Relaxed point defects in Cu3AsS4 (Pmn21)

Each is one defect in a periodic cell, named by the atoms that it adds and removes. Nearby atoms may have rearranged, and its site needn't be the most stable one. Unless it was free, the lattice is the bulk crystal's, which may come from another functional.

One Cu vacancy (As8Cu23S32), relaxed in r2SCAN:
63
Lattice="7.3732 6.4072 -6.1266 7.3732 -6.4072 -6.1266 -7.3732 -6.4072 -6.1266" pbc="T T T"
S 7.373 -5.439 -16.141
Cu 5.574 -4.337 -15.289
Cu 9.173 -4.337 -15.289
S 7.373 -1.113 -13.067
S 1.892 -10.674 -12.998
S 3.681 -7.418 -13.034
S 1.846 -4.231 -13.011
S 5.524 -4.248 -13.016
S 9.222 -4.248 -13.016
S 3.684 -1.005 -13.023
S 11.062 -1.005 -13.023
As 3.685 -5.315 -12.255
Cu 1.858 -8.545 -12.215
Cu 0 -5.389 -12.246
Cu 7.373 -5.387 -12.215
Cu 1.805 -2.083 -12.231
Cu 5.518 -2.103 -12.215
Cu 9.228 -2.103 -12.215
S 0 -5.392 -9.969
S 3.682 -5.302 -10.005
S -1.827 -2.147 -9.955
S 1.827 -2.147 -9.955
S 7.373 1.01 -9.956
S 3.685 1.122 -10.018
S 11.061 1.122 -10.018
S -1.832 -8.583 -9.943
S 1.832 -8.583 -9.943
S 7.373 -5.398 -9.944
S 5.537 -2.17 -9.946
S 9.209 -2.17 -9.946
As 0 -7.499 -9.193
Cu -3.681 -7.438 -9.171
Cu 3.681 -7.438 -9.171
Cu -1.835 -4.285 -9.156
Cu 1.835 -4.285 -9.156
As 7.373 -1.099 -9.185
As 0 -1.042 -9.185
Cu 3.687 -1.012 -9.189
Cu 11.059 -1.012 -9.189
Cu 5.533 2.107 -9.153
Cu 9.214 2.107 -9.153
Cu 5.524 -4.312 -9.125
Cu 9.223 -4.312 -9.125
S 7.373 5.375 -6.958
S 5.481 -4.267 -6.871
S -1.826 -4.244 -6.885
S 1.826 -4.244 -6.885
S 0 -1.103 -6.929
S 7.373 -1.124 -6.935
S 3.692 -1.011 -6.907
S 5.527 2.176 -6.885
Cu 0 -5.391 -6.104
As -3.691 -5.288 -6.15
As 3.691 -5.288 -6.15
Cu -1.85 -2.101 -6.089
Cu 1.85 -2.101 -6.089
Cu 5.516 -2.138 -6.088
As 3.689 1.092 -6.128
Cu 5.568 4.324 -6.104
S 3.691 1.105 -3.878
S -1.835 -2.159 -3.822
S 1.835 -2.159 -3.822
As 0 -1.098 -3.018
